Relaxed point defects in SbMg2Au3O6 (C2/m)

Each is one defect in a periodic cell, named by the atoms that it adds and removes. Nearby atoms may have rearranged, and its site needn't be the most stable one. Unless it was free, the lattice is the bulk crystal's, which may come from another functional.

Mg in place of one Au atom (Au17Mg13O36Sb6, charge +1), relaxed in r2SCAN:
72
Lattice="-7.2049 0 6.162 -5.4014 9.3473 0.0027 -8.9992 0 -6.1537" pbc="T T T"
Sb -9.006 0.014 -6.14
O -9.851 1.475 -5.058
O -12.56 6.166 -5.142
Au -12.578 0.025 -3.077
Au -7.22 0.03 -3.076
Mg -9.912 1.523 -3.077
Au -12.576 3.139 -3.075
Au -7.221 3.148 -3.081
Au -9.898 4.631 -3.078
Au -12.596 6.193 -3.075
Au -9.902 7.837 -3.085
Au -15.302 7.881 -3.074
O -9.951 1.475 -1.094
O -12.525 0.005 -1.02
O -7.13 0.005 -1.017
O -1.724 0.002 -1.002
O -15.346 1.501 -0.994
O -4.533 1.496 -1.009
O -12.639 3.171 -1.013
O -7.246 3.169 -1.021
O -15.227 4.669 -1.007
O -9.829 4.662 -1.02
O -4.425 4.667 -1.007
O -18.037 6.165 -1.001
O -12.639 6.172 -1.007
O -7.238 6.17 -1.007
O -15.338 7.857 -1.02
O -9.942 7.852 -1.012
Sb -10.795 0.013 -0.01
Sb -5.4 0.002 0.001
Mg -13.503 1.557 0.005
Mg -8.114 1.555 -0.004
Mg -2.689 1.553 -0.001
Mg -16.209 3.102 0.012
Mg -10.797 3.102 -0.004
Mg -5.4 3.11 -0.001
Sb -13.504 4.674 0.004
Sb -8.103 4.671 0.001
Mg -16.202 6.232 0.003
Mg -10.805 6.231 0.004
Mg -5.399 6.233 0
Mg -18.903 7.789 0.008
Mg -13.501 7.79 0.008
Mg -8.104 7.787 -0.002
O -14.479 0.004 1.028
O -9.078 0.002 1.002
O -3.67 0 1.017
O -11.662 1.499 1.003
O -6.268 1.497 1.009
O -14.369 3.171 1.019
O -8.967 3.169 1.001
O -3.555 3.165 1.02
O -17.178 4.661 1.026
O -11.78 4.665 1.01
O -6.377 4.668 1.008
O -14.369 6.173 1.012
O -8.969 6.167 1.008
O -17.062 7.857 1.006
O -11.663 7.853 1.015
O -6.265 7.853 1.025
Au -9.001 0.001 3.081
Au -11.691 1.524 3.079
Au -6.312 1.523 3.083
Au -9.002 3.148 3.081
Au -11.706 4.666 3.082
Au -6.298 4.671 3.078
Au -14.399 6.199 3.084
Au -9.008 6.185 3.08
Au -11.699 7.84 3.09
O -9.037 3.167 5.16
O -11.745 7.861 5.164
Sb -9.905 4.669 6.159

Sb in place of one O atom (Au18Mg12O35Sb7, charge +1), loosely relaxed in r2SCAN:
72
Lattice="-7.2049 0 6.162 -5.4014 9.3473 0.0027 -8.9992 0 -6.1537" pbc="T T T"
Sb -14.389 9.312 -6.122
O -12.563 6.162 -5.167
O -9.825 1.488 -5.114
Au -7.161 0.018 -3.112
Au -12.586 3.145 -3.099
Au -9.991 4.786 -3.098
Au -12.621 6.207 -3.118
Au -9.921 7.76 -3.067
Au -9.919 1.494 -3.031
Au -7.7 3.274 -3.042
Au -15.28 7.838 -3.008
Au -17.957 9.309 -3.023
O -7.015 0.002 -1.058
O -15.429 1.485 -1.062
O -15.229 4.689 -1.051
O -12.622 6.187 -1.064
O -4.407 1.43 -1.008
O -9.92 1.546 -0.972
O -12.601 3.161 -1.015
O -7.241 3.183 -0.963
O -9.789 4.746 -1.032
O -4.412 4.672 -1.04
O -18.027 6.153 -1.027
O -7.204 6.167 -1.016
O -9.875 7.846 -1.011
O -17.889 9.337 -0.965
O -7.081 9.29 -0.962
O -15.346 7.886 -0.938
Mg -13.597 1.511 -0.317
Mg -5.371 3.114 -0.052
Mg -10.742 3.204 -0.124
Sb -13.498 4.706 -0.052
Mg -13.447 7.784 -0.063
Mg -8.053 1.54 -0.021
Mg -16.22 3.107 -0.038
Sb -8.066 4.685 0.013
Mg -16.191 6.227 -0.011
Mg -5.377 6.227 -0.009
Mg -10.764 6.252 -0.023
Mg -18.865 7.781 0.006
Mg -8.05 7.769 0.036
Sb -10.746 9.325 0.032
Mg -2.65 1.536 0.135
Sb -10.743 0.007 0.198
O -14.412 3.21 0.908
O -11.762 4.746 0.944
O -14.456 0.021 0.974
O -6.177 1.517 0.973
O -8.983 3.199 1.022
O -3.557 3.174 0.989
O -17.192 4.65 1.001
O -6.338 4.668 1.003
O -14.344 6.165 0.992
O -8.929 6.169 1.015
O -11.583 7.815 1.002
O -14.168 9.282 0.983
O -17.118 7.659 1.067
O -6.217 7.811 1.064
O -9.032 9.308 1.054
Au -12.694 2.297 2.109
Au -6.273 1.533 3.033
Au -11.685 4.796 3.045
Au -9.014 3.188 3.083
Au -6.294 4.676 3.052
Au -14.369 6.16 3.068
Au -8.963 6.182 3.075
Au -11.542 7.766 3.09
Au -13.976 9.093 3.057
Sb -10.883 1.073 3.211
O -9.041 3.16 5.141
O -11.702 7.833 5.163
Sb -9.905 4.676 6.141

Sb in place of one O atom (Au18Mg12O35Sb7, charge +3), loosely relaxed in r2SCAN:
72
Lattice="-7.2049 0 6.162 -5.4014 9.3473 0.0027 -8.9992 0 -6.1537" pbc="T T T"
O -12.557 6.181 -5.153
O -9.823 1.487 -5.091
Au -7.158 3.115 -3.14
Au -12.541 3.175 -3.065
Au -9.839 4.689 -3.127
Au -15.144 4.756 -3.102
Au -12.576 6.197 -3.08
Au -9.923 7.745 -3.095
Au -12.74 9.271 -3.072
Au -9.917 1.53 -3.006
Au -15.315 7.856 -3.046
O -15.477 1.485 -1.077
O -7.18 3.187 -1.068
O -9.766 4.741 -1.075
O -1.77 0.002 -0.974
O -4.423 1.534 -0.961
O -12.565 3.161 -0.999
O -15.171 4.654 -1.038
O -4.406 4.67 -1.02
O -18.036 6.154 -1.048
O -12.61 6.15 -1.011
O -7.192 6.205 -1.04
O -15.336 7.873 -0.979
O -9.932 7.864 -1.039
O -17.941 9.33 -0.997
O -12.528 9.346 -1.017
O -9.987 1.505 -0.92
Mg -13.631 1.574 -0.415
Mg -10.715 3.225 -0.154
Sb -8.046 4.699 -0.06
Mg -8.091 1.56 -0.028
Mg -16.208 3.104 0.02
Mg -5.385 3.134 0.047
Sb -18.885 4.694 0.019
Sb -13.469 4.663 0.008
Mg -16.172 6.202 -0.049
Mg -10.775 6.242 -0.011
Mg -5.383 6.248 0.001
Mg -18.903 7.762 -0.026
Mg -13.495 7.771 0.006
Mg -8.109 7.775 0.008
Sb -10.796 9.326 -0.009
Sb -5.435 9.326 0.01
Sb -16.22 9.303 0.092
Mg -2.683 1.538 0.279
O -8.91 3.21 0.945
O -6.24 1.495 0.968
O -14.35 3.13 0.95
O -3.555 3.215 1.041
O -11.732 4.648 1.016
O -17.145 4.664 0.983
O -6.338 4.696 0.992
O -14.338 6.141 1.015
O -8.941 6.165 0.983
O -17.071 7.69 1.011
O -11.658 7.834 1.004
O -6.277 7.842 1.035
O -19.901 9.321 0.983
O -9.102 9.297 1.041
O -14.429 9.322 1.073
Au -12.409 1.096 1.918
Au -6.318 1.474 3.02
Au -8.497 3.403 3.045
Au -9.003 6.227 3.044
Au -11.682 4.679 3.087
Au -14.359 6.177 3.069
Au -11.727 7.818 3.066
Au -14.399 9.288 3.127
Au -9.021 9.29 3.101
Sb -10.691 2.08 3.477
O -11.766 7.854 5.128
O -9.078 3.146 5.174

Sb in place of one O atom (Au18Mg12O35Sb7, charge -1), loosely relaxed in r2SCAN:
72
Lattice="-7.2049 0 6.162 -5.4014 9.3473 0.0027 -8.9992 0 -6.1537" pbc="T T T"
Sb -14.39 9.297 -6.124
O -12.548 6.173 -5.186
O -9.82 1.467 -5.111
Au -12.568 3.142 -3.087
Au -10.098 4.872 -3.113
Au -12.629 6.235 -3.129
Au -9.903 7.757 -3.064
Au -12.543 9.337 -3.102
Au -9.894 1.477 -3.033
Au -7.892 3.394 -3.005
Au -15.277 7.84 -3.006
Au -17.957 9.321 -3.014
O -15.426 1.47 -1.051
O -15.22 4.704 -1.074
O -18.034 6.155 -1.051
O -12.621 6.195 -1.067
O -12.504 0.002 -0.962
O -4.393 1.436 -0.972
O -9.9 1.54 -0.984
O -12.568 3.139 -1.018
O -7.155 3.157 -0.959
O -4.395 4.661 -1.022
O -9.79 4.751 -1.029
O -7.176 6.175 -1.021
O -9.863 7.828 -0.975
O -12.418 9.338 -1.037
O -7.09 9.28 -0.957
O -15.345 7.901 -0.936
Mg -13.595 1.524 -0.276
Mg -10.712 3.205 -0.112
Sb -13.481 4.694 -0.068
Mg -13.445 7.783 -0.06
Mg -8.039 1.546 -0.017
Mg -16.225 3.115 -0.039
Mg -5.347 3.105 -0.036
Sb -8.041 4.667 -0.012
Mg -16.184 6.236 -0.036
Mg -10.744 6.244 -0.02
Mg -5.359 6.216 -0.013
Mg -18.854 7.78 -0.009
Mg -8.048 7.758 0.042
Sb -10.737 9.315 0.034
Mg -2.643 1.54 0.119
Sb -10.75 0.022 0.228
O -14.426 3.206 0.835
O -11.748 4.738 0.928
O -6.172 1.502 0.988
O -8.948 3.207 0.982
O -3.553 3.18 1.014
O -17.159 4.688 0.958
O -6.303 4.68 0.994
O -14.337 6.157 0.975
O -8.903 6.173 1.014
O -17.105 7.65 1.031
O -11.586 7.804 1
O -19.863 9.343 0.971
O -14.17 9.271 0.99
O -6.216 7.797 1.062
O -9.02 9.307 1.063
Au -12.876 2.346 2.199
Au -6.278 1.519 3.043
Au -6.298 4.677 3.036
Au -11.654 4.766 3.047
Sb -10.984 1.135 3.146
Au -9.03 3.085 3.092
Au -14.352 6.17 3.055
Au -8.962 6.159 3.058
Au -11.568 7.757 3.082
Au -14.042 9.114 3.069
O -9.03 3.144 5.224
O -11.704 7.825 5.156
Sb -9.883 4.672 6.142

Sb in place of one O atom (Au18Mg12O35Sb7, charge -3), loosely relaxed in r2SCAN:
72
Lattice="-7.2049 0 6.162 -5.4014 9.3473 0.0027 -8.9992 0 -6.1537" pbc="T T T"
Sb -8.972 0.048 -5.961
O -12.587 6.108 -5.262
O -10 1.672 -5.156
Au -7.187 0.518 -4.066
Au -7.205 3.187 -3.251
Au -12.503 2.725 -3.212
Au -9.86 1.549 -3.094
Au -9.955 4.704 -3.128
Au -12.871 5.273 -3.076
Au -15.41 7.775 -3.037
Au -9.889 7.806 -2.977
Au -17.977 9.257 -3.004
Sb -12.651 7.789 -2.539
O -12.433 2.907 -1.175
O -7.26 3.178 -1.109
O -4.476 4.644 -1.129
O -15.53 4.712 -1.117
O -9.829 4.716 -1.061
O -7.234 6.185 -1.075
O -9.886 1.442 -1.024
O -15.344 1.518 -1.015
O -4.548 1.472 -1.008
O -18.055 6.171 -1.042
O -1.676 0.006 -0.932
O -15.388 7.87 -0.925
O -9.858 7.891 -0.858
O -18.014 9.293 -0.911
O -12.49 9.315 -0.862
O -12.447 6.748 -0.761
Sb -13.468 4.773 -0.396
Mg -2.705 1.561 -0.067
Mg -13.469 1.664 -0.138
Mg -10.788 3.123 -0.072
Mg -5.426 3.116 -0.099
Sb -8.099 4.675 -0.091
Sb -10.821 0.003 0.039
Mg -8.09 1.556 -0.046
Mg -16.207 3.154 -0.044
Mg -16.223 6.222 0.014
Mg -5.412 6.235 -0.025
Mg -18.87 7.695 0.025
Mg -8.065 7.804 0.018
Sb -5.372 0.033 0.108
Mg -10.759 6.292 0.126
Mg -13.48 7.861 0.439
O -14.31 3.287 0.813
O -3.62 3.131 0.883
O -8.967 3.174 0.926
O -6.391 4.647 0.921
O -11.752 4.689 0.865
O -11.618 1.545 0.981
O -6.275 1.585 1.02
O -17.245 4.662 0.97
O -8.925 6.149 0.979
O -14.403 6.162 0.955
O -6.363 7.753 1.026
O -9.098 0.093 1.098
O -3.623 0.054 1.071
O -17.057 7.833 1.057
O -11.544 7.944 1.253
Au -11.73 4.665 2.935
Au -9.086 3.141 2.994
Au -6.552 4.642 2.998
Au -14.431 6.18 3.005
Au -9.023 6.213 3.049
Au -11.785 1.494 3.063
Au -6.34 1.577 3.09
Au -9.016 0.03 3.171
Au -11.634 7.859 3.272
O -9.09 3.161 5.056
O -11.705 7.863 5.292
Sb -9.951 4.651 6.068

Sb in place of one O atom (Au18Mg12O35Sb7, charge +2, atomic moments summing to 0.8 μB), loosely relaxed in r2SCAN:
72
Lattice="-7.2049 0 6.162 -5.4014 9.3473 0.0027 -8.9992 0 -6.1537" pbc="T T T"
Sb -11.679 4.69 -6.13
O -12.562 6.182 -5.153
O -9.822 1.479 -5.094
Au -7.166 3.117 -3.138
Au -12.545 3.169 -3.051
Au -9.846 4.7 -3.12
Au -15.124 4.773 -3.103
Au -12.574 6.2 -3.079
Au -9.923 7.757 -3.106
Au -12.732 9.26 -3.083
Au -9.897 1.524 -3.02
Au -15.326 7.844 -3.042
O -15.474 1.48 -1.074
O -7.177 3.192 -1.061
O -9.779 4.75 -1.071
O -9.962 1.515 -0.957
O -12.57 3.153 -0.99
O -15.17 4.665 -1.039
O -4.405 4.67 -1.014
O -18.04 6.149 -1.045
O -12.613 6.151 -1.008
O -7.201 6.196 -1.036
O -15.344 7.875 -0.973
O -9.929 7.865 -1.045
O -17.967 9.314 -1.028
O -12.52 9.343 -1.023
O -7.168 9.338 -0.969
O -4.407 1.539 -0.941
Mg -13.63 1.558 -0.392
Mg -10.715 3.212 -0.157
Sb -8.058 4.688 -0.054
Mg -8.095 1.556 -0.032
Mg -16.215 3.105 0.021
Mg -5.385 3.134 0.041
Sb -13.472 4.661 0.012
Mg -16.175 6.21 -0.044
Mg -10.776 6.245 -0.015
Mg -5.387 6.241 -0.003
Mg -18.902 7.761 -0.03
Mg -13.499 7.779 0.001
Mg -8.108 7.772 0.004
Sb -10.789 9.333 -0.02
Sb -5.438 9.319 0.007
Sb -16.236 9.323 0.098
Mg -2.683 1.546 0.28
O -14.366 3.137 0.939
O -8.933 3.202 0.921
O -6.239 1.495 0.964
O -17.139 4.679 0.994
O -11.733 4.652 1.013
O -6.34 4.697 0.992
O -14.336 6.144 1.016
O -8.944 6.166 0.983
O -17.09 7.674 1.008
O -11.65 7.837 0.996
O -6.278 7.831 1.032
O -19.904 9.314 0.972
O -9.096 9.293 1.031
O -3.57 3.221 1.062
O -14.405 9.318 1.062
Au -12.398 1.145 1.941
Au -6.314 1.474 3.021
Au -9.007 6.217 3.046
Au -8.45 3.414 3.06
Au -11.682 4.687 3.089
Au -14.363 6.176 3.071
Au -11.724 7.814 3.059
Au -14.38 9.281 3.119
Au -9.036 9.278 3.086
Sb -10.679 2.09 3.469
O -11.772 7.843 5.123
O -9.076 3.148 5.238

Sb in place of one O atom (Au18Mg12O35Sb7, charge -2, atomic moments summing to 0.7 μB), loosely relaxed in r2SCAN:
72
Lattice="-7.2049 0 6.162 -5.4014 9.3473 0.0027 -8.9992 0 -6.1537" pbc="T T T"
Sb -8.959 0.045 -5.967
O -12.574 6.116 -5.255
O -9.994 1.653 -5.153
Au -7.227 0.563 -4.018
Au -12.496 2.746 -3.211
Au -7.199 3.23 -3.243
Au -9.879 1.542 -3.096
Au -9.975 4.703 -3.12
Au -12.966 5.311 -3.083
Au -15.363 7.792 -3.013
Au -9.807 7.812 -2.996
Au -17.988 9.264 -3.021
Sb -12.535 7.776 -2.537
O -12.444 2.925 -1.177
O -7.265 3.189 -1.114
O -4.471 4.647 -1.121
O -15.531 4.699 -1.106
O -9.838 4.725 -1.057
O -18.045 6.162 -1.052
O -7.234 6.194 -1.063
O -9.897 1.445 -1.028
O -15.343 1.513 -1.019
O -4.552 1.472 -1.021
O -15.37 7.863 -0.931
O -9.852 7.889 -0.894
O -17.998 9.287 -0.927
O -12.5 9.308 -0.882
O -7.063 9.342 -0.927
O -12.448 6.739 -0.777
Sb -13.477 4.771 -0.389
Mg -8.092 1.561 -0.056
Mg -2.703 1.556 -0.073
Mg -13.472 1.659 -0.149
Mg -10.797 3.129 -0.063
Mg -5.428 3.117 -0.098
Sb -8.106 4.679 -0.086
Sb -10.816 0.006 0.031
Mg -16.212 3.147 -0.033
Mg -16.223 6.214 0.02
Mg -5.41 6.231 -0.013
Mg -18.871 7.686 -0.013
Mg -8.058 7.805 0.03
Sb -5.375 0.029 0.085
Mg -10.762 6.288 0.129
Mg -13.473 7.853 0.443
O -14.309 3.277 0.824
O -3.615 3.128 0.889
O -8.974 3.173 0.927
O -6.401 4.644 0.93
O -11.758 4.69 0.877
O -11.641 1.531 0.978
O -6.276 1.573 1.008
O -17.25 4.661 0.982
O -14.41 6.166 0.971
O -8.927 6.16 0.986
O -3.626 0.047 1.057
O -9.109 0.089 1.092
O -17.07 7.845 1.051
O -6.342 7.766 1.068
O -11.538 7.943 1.241
Au -11.735 4.667 2.943
Au -9.097 3.129 2.996
Au -6.594 4.615 3.007
Au -14.426 6.18 3.019
Au -9.03 6.204 3.046
Au -11.774 1.496 3.057
Au -6.347 1.568 3.082
Au -9.005 0.028 3.172
Au -11.633 7.852 3.264
O -9.091 3.157 5.059
O -11.713 7.859 5.286
Sb -9.947 4.65 6.071

Sb in place of one Au atom (Au17Mg12O36Sb7, charge +2), loosely relaxed in r2SCAN:
72
Lattice="-7.2049 0 6.162 -5.4014 9.3473 0.0027 -8.9992 0 -6.1537" pbc="T T T"
O -9.853 1.496 -5.213
O -12.56 6.164 -5.134
Au -12.555 0.031 -3.078
Au -7.243 0.036 -3.076
Sb -9.906 1.588 -3.08
Au -12.558 3.14 -3.071
Au -7.245 3.147 -3.084
Au -9.905 4.643 -3.076
Au -15.281 4.69 -3.089
Au -12.6 6.184 -3.072
Au -9.937 7.811 -3.069
Au -15.298 7.904 -3.077
O -12.506 0.009 -1.009
O -7.139 0.015 -1.01
O -15.314 1.49 -1.033
O -4.543 1.499 -1.009
O -12.626 3.174 -1.003
O -7.259 3.165 -1.018
O -15.216 4.684 -1.026
O -9.836 4.66 -1.009
O -4.429 4.666 -1.002
O -18.038 6.171 -1.003
O -12.638 6.174 -1.009
O -7.239 6.169 -1.013
O -15.345 7.877 -1.013
O -9.945 7.852 -1.009
O -7.13 9.317 -1.025
O -9.946 1.492 -0.944
Mg -2.701 1.553 -0.074
Mg -16.198 3.119 -0.073
Sb -5.401 0.003 -0.001
Mg -13.503 1.557 0.005
Mg -5.4 3.114 0
Sb -13.503 4.679 0.004
Sb -8.102 4.676 0.002
Mg -16.202 6.226 -0.004
Mg -10.805 6.233 0.01
Mg -5.399 6.224 0.002
Mg -18.903 7.782 0.011
Mg -13.501 7.786 0.006
Mg -8.103 7.784 0
Mg -8.1 1.555 0.07
Mg -10.808 3.118 0.081
Sb -16.211 9.335 0.062
O -14.497 0.008 1.018
O -3.662 0.01 1.01
O -11.692 1.484 1.042
O -6.257 1.502 1.009
O -14.384 3.173 1.008
O -8.96 3.184 1.021
O -3.541 3.161 1.016
O -17.173 4.651 1.018
O -11.792 4.675 1.03
O -6.373 4.67 1.005
O -14.374 6.169 1.012
O -8.966 6.172 1.013
O -17.081 7.825 1.027
O -11.658 7.856 1.013
O -6.253 7.872 1.015
O -14.476 9.318 1.035
Au -11.726 1.504 3.097
Au -6.28 1.516 3.064
Au -9.003 3.165 3.078
Au -11.736 4.658 3.096
Au -14.409 6.186 3.08
Au -8.999 6.191 3.082
Au -11.657 7.828 3.075
Au -14.402 9.306 3.086
O -9.045 3.183 5.135
O -11.722 7.832 5.142
Sb -12.596 9.337 6.105
Sb -9.904 4.673 6.158

Sb in place of one Au atom (Au17Mg12O36Sb7, charge +1, atomic moments summing to 0.7 μB), loosely relaxed in r2SCAN:
72
Lattice="-7.2049 0 6.162 -5.4014 9.3473 0.0027 -8.9992 0 -6.1537" pbc="T T T"
O -9.853 1.499 -5.238
O -12.561 6.167 -5.14
Au -12.57 0.023 -3.072
Au -7.234 0.022 -3.081
Sb -9.885 1.611 -3.076
Au -12.573 3.138 -3.074
Au -7.23 3.146 -3.082
Au -9.905 4.644 -3.076
Au -15.283 4.705 -3.086
Au -12.597 6.188 -3.074
Au -9.924 7.804 -3.068
Au -15.307 7.912 -3.077
O -12.512 0.001 -0.988
O -7.133 0.003 -1.001
O -15.309 1.49 -1.043
O -4.544 1.498 -1.006
O -12.628 3.175 -0.994
O -7.246 3.171 -0.996
O -15.22 4.69 -1.024
O -9.833 4.659 -1.001
O -4.432 4.673 -1.006
O -18.041 6.173 -1.001
O -12.638 6.172 -1.008
O -7.241 6.17 -1.011
O -9.941 7.841 -1.008
O -15.348 7.874 -1.008
O -7.133 9.314 -1.025
O -9.941 1.493 -0.914
Mg -2.702 1.552 -0.059
Mg -16.197 3.116 -0.075
Mg -13.503 1.555 0.004
Mg -5.4 3.116 0.001
Sb -13.503 4.674 0.003
Sb -8.098 4.674 0.004
Mg -16.204 6.227 -0.004
Mg -10.803 6.229 0.009
Mg -5.401 6.229 0.001
Mg -18.903 7.785 0.008
Mg -13.502 7.784 0.005
Mg -8.104 7.785 0.002
Sb -10.802 9.342 0.002
Mg -8.099 1.552 0.063
Mg -10.809 3.114 0.079
Sb -16.213 9.339 0.062
O -14.492 0 0.999
O -3.671 0.001 1
O -6.257 1.5 1.005
O -14.381 3.176 0.995
O -8.959 3.185 1.025
O -3.552 3.167 0.998
O -17.176 4.654 1.01
O -11.787 4.679 1.025
O -6.369 4.68 1.01
O -14.373 6.167 1.01
O -8.963 6.172 1.012
O -17.074 7.821 1.029
O -11.661 7.845 1.01
O -6.257 7.873 1.011
O -14.474 9.312 1.037
O -11.697 1.485 1.051
Au -11.73 1.507 3.103
Au -6.277 1.518 3.058
Au -9.003 3.167 3.079
Au -11.728 4.669 3.092
Au -14.409 6.184 3.08
Au -8.999 6.199 3.082
Au -11.673 7.82 3.073
Au -14.402 9.309 3.087
O -9.047 3.183 5.133
O -11.731 7.829 5.14
Sb -12.595 9.342 6.105
Sb -9.908 4.672 6.156

Au in place of one O atom (Au19Mg12O35Sb6, charge +1), loosely relaxed in r2SCAN:
72
Lattice="-7.2049 0 6.162 -5.4014 9.3473 0.0027 -8.9992 0 -6.1537" pbc="T T T"
Sb -14.39 9.272 -6.033
O -12.562 6.056 -5.215
O -9.917 1.482 -5.096
Au -12.611 8.527 -4.275
Au -12.605 3.097 -3.091
Au -7.173 3.6 -3.11
Au -9.921 4.654 -3.094
Au -12.602 6.036 -3.128
Au -15.372 7.767 -3.08
Au -10.007 7.834 -3.125
Au -9.996 1.507 -3.043
Au -7.265 1.11 -2.651
O -17.981 6.019 -1.079
O -12.647 6.161 -1.062
O -9.981 7.859 -1.053
O -12.57 0.007 -0.986
O -9.973 1.479 -0.97
O -4.551 1.463 -0.991
O -12.618 3.182 -1.025
O -7.232 3.236 -1.015
O -15.225 4.638 -1.027
O -4.41 4.602 -1.049
O -9.839 4.663 -1.031
O -7.262 6.181 -1.044
O -15.366 7.845 -1.013
O -7.075 9.319 -0.974
O -15.281 1.43 -0.902
O -12.569 9.296 -0.857
Mg -18.837 7.633 -0.35
Mg -2.699 1.488 0.001
Mg -13.456 1.617 -0.028
Mg -16.194 3.058 0.023
Mg -10.8 3.117 0.006
Mg -5.411 3.091 0.011
Sb -13.496 4.689 -0.036
Sb -8.118 4.688 -0.007
Mg -16.194 6.176 -0.017
Mg -10.814 6.228 -0.045
Mg -5.419 6.18 -0.039
Mg -13.522 7.776 0.005
Mg -8.131 7.778 -0.044
Sb -16.225 9.322 0.029
Sb -10.829 9.324 0.043
Mg -8.12 1.541 0.121
O -11.687 1.478 1.036
O -3.568 3.106 0.998
O -14.347 3.228 1.002
O -8.977 3.182 1.007
O -17.178 4.623 1
O -11.778 4.681 0.98
O -6.39 4.663 1.002
O -14.37 6.185 0.977
O -9.006 6.172 0.968
O -6.388 7.723 1.012
O -17.097 7.78 0.962
O -11.657 7.789 1.027
O -9.094 9.298 1.013
O -6.252 1.504 1.065
O -14.529 9.316 1.069
Au -11.663 4.661 3.046
Au -9.004 6.13 3.018
Au -11.684 1.493 3.107
Au -8.995 3.095 3.073
Au -6.311 4.642 3.065
Au -14.432 6.343 3.052
Au -11.709 7.791 3.083
Au -14.39 9.325 3.132
Au -9.028 9.335 3.082
Au -6.278 1.51 3.159
O -9.02 3.076 5.14
O -11.748 7.783 5.14
Sb -9.891 4.564 6.124

Au in place of one O atom (Au19Mg12O35Sb6, charge -1), loosely relaxed in r2SCAN:
72
Lattice="-7.2049 0 6.162 -5.4014 9.3473 0.0027 -8.9992 0 -6.1537" pbc="T T T"
Sb -11.684 4.635 -6.129
O -12.534 6.185 -5.161
O -9.864 1.451 -5.147
Au -7.147 0.009 -3.123
Au -9.88 1.484 -3.067
Au -12.558 3.066 -3.053
Au -7.272 3.099 -3.116
Au -9.868 4.652 -3.12
Au -12.613 6.195 -3.119
Au -15.299 7.798 -3.089
Au -9.908 7.774 -3.133
O -9.783 4.68 -1.078
O -12.688 6.17 -1.081
O -9.93 7.829 -1.064
O -12.501 9.342 -1.061
O -15.397 1.476 -1.025
O -9.945 1.466 -1.006
O -12.652 3.032 -1.021
O -7.244 3.144 -1.003
O -15.218 4.62 -1.04
O -18.031 6.102 -1.036
O -7.215 6.145 -1.039
O -15.347 7.823 -1.019
O -17.957 9.285 -1.035
O -7.143 9.318 -1.031
O -4.501 1.474 -0.888
O -4.439 4.606 -0.813
Mg -13.585 1.488 -0.105
Mg -10.754 3.134 -0.12
Mg -10.803 6.214 -0.089
Mg -13.487 7.755 -0.055
Mg -8.108 1.517 -0.018
Mg -2.701 1.51 0.016
Mg -16.212 3.079 -0.001
Sb -13.48 4.615 -0.044
Sb -8.085 4.647 -0.03
Mg -16.182 6.163 -0.046
Mg -5.386 6.201 -0.029
Mg -18.889 7.74 -0.034
Mg -8.104 7.75 -0.042
Sb -10.778 9.34 -0.036
Sb -5.427 9.313 -0.007
Sb -16.213 9.271 0.061
Mg -5.391 3.068 0.184
O -11.736 4.632 0.762
O -14.394 3.134 0.947
O -6.309 1.461 1.026
O -8.965 3.167 0.973
O -17.147 4.629 0.996
O -6.391 4.666 1.023
O -14.352 6.116 0.964
O -8.955 6.149 0.959
O -17.085 7.625 0.978
O -6.264 7.8 0.985
O -11.652 7.858 0.958
O -19.891 9.312 0.976
O -14.354 9.25 0.986
O -9.053 9.251 1.013
O -3.486 3.116 1.077
Au -11.674 1.382 1.887
Au -11.66 5.551 2.889
Au -8.943 6.149 3.045
Au -14.424 6.151 3.04
Au -11.71 8.108 3.037
Au -14.424 9.319 3.048
Au -6.357 1.566 3.072
Au -8.989 3.116 3.067
Au -6.307 4.646 3.069
Au -8.981 9.273 3.066
Au -11.768 3.128 3.67
O -11.751 7.867 5.114
O -9.025 3.136 5.175

Au in place of one Mg atom (Au19Mg11O36Sb6, charge +1), loosely relaxed in r2SCAN:
72
Lattice="-7.2049 0 6.162 -5.4014 9.3473 0.0027 -8.9992 0 -6.1537" pbc="T T T"
O -9.88 1.472 -5.153
O -12.62 6.203 -5.139
Au -7.205 0.001 -3.086
Au -9.911 1.471 -3.083
Au -12.609 3.163 -3.075
Au -15.289 4.703 -3.058
Au -12.631 6.203 -3.071
Au -15.306 7.821 -3.071
Au -9.904 7.832 -3.083
Au -7.098 3.165 -3.019
Au -9.946 4.736 -3.044
O -15.218 1.338 -1.085
O -1.715 0.01 -1.018
O -9.923 1.479 -1.022
O -4.566 1.495 -1.024
O -12.616 3.183 -1.011
O -7.25 3.178 -0.983
O -15.195 4.68 -0.986
O -9.823 4.677 -0.997
O -4.509 4.705 -0.998
O -18.055 6.17 -1.002
O -12.628 6.175 -1.001
O -7.258 6.179 -1.005
O -15.335 7.825 -1.001
O -9.936 7.851 -1.018
O -17.902 9.327 -1.015
O -12.536 9.335 -1.018
Mg -13.451 1.537 0.002
Mg -8.101 1.551 -0.008
Mg -2.742 1.567 -0.031
Au -16.181 3.103 0.021
Mg -10.78 3.108 -0.004
Mg -5.42 3.116 0.005
Sb -13.421 4.678 0.047
Sb -8.107 4.68 0.013
Sb -2.781 4.704 -0.008
Mg -16.219 6.236 0.029
Mg -10.776 6.246 0.002
Mg -5.438 6.231 0.01
Mg -18.901 7.785 0.006
Mg -13.497 7.781 0.003
Mg -8.11 7.798 0.001
Sb -16.187 9.334 0.002
Sb -10.81 9.346 -0.015
O -3.682 0.008 0.996
O -11.622 1.485 1.004
O -6.277 1.495 0.985
O -8.958 3.163 0.996
O -3.591 3.182 1.018
O -11.697 4.709 1.02
O -6.393 4.679 1.035
O -14.361 6.154 1.02
O -8.953 6.184 1.021
O -17.067 7.853 1.017
O -11.657 7.85 1.007
O -6.278 7.854 1.011
O -19.883 9.345 1.012
O -14.464 9.332 1.011
O -14.068 3.146 1.123
O -17.3 4.817 1.079
Au -6.28 1.439 3.03
Au -9.105 3.173 3.037
Au -11.692 1.502 3.072
Au -11.712 4.715 3.092
Au -14.416 6.189 3.088
Au -9.002 6.192 3.087
Au -11.7 7.803 3.074
Au -14.4 9.337 3.078
Au -8.993 9.342 3.069
O -9.312 3.192 5.061
O -11.744 7.796 5.141
Sb -12.587 9.293 6.13
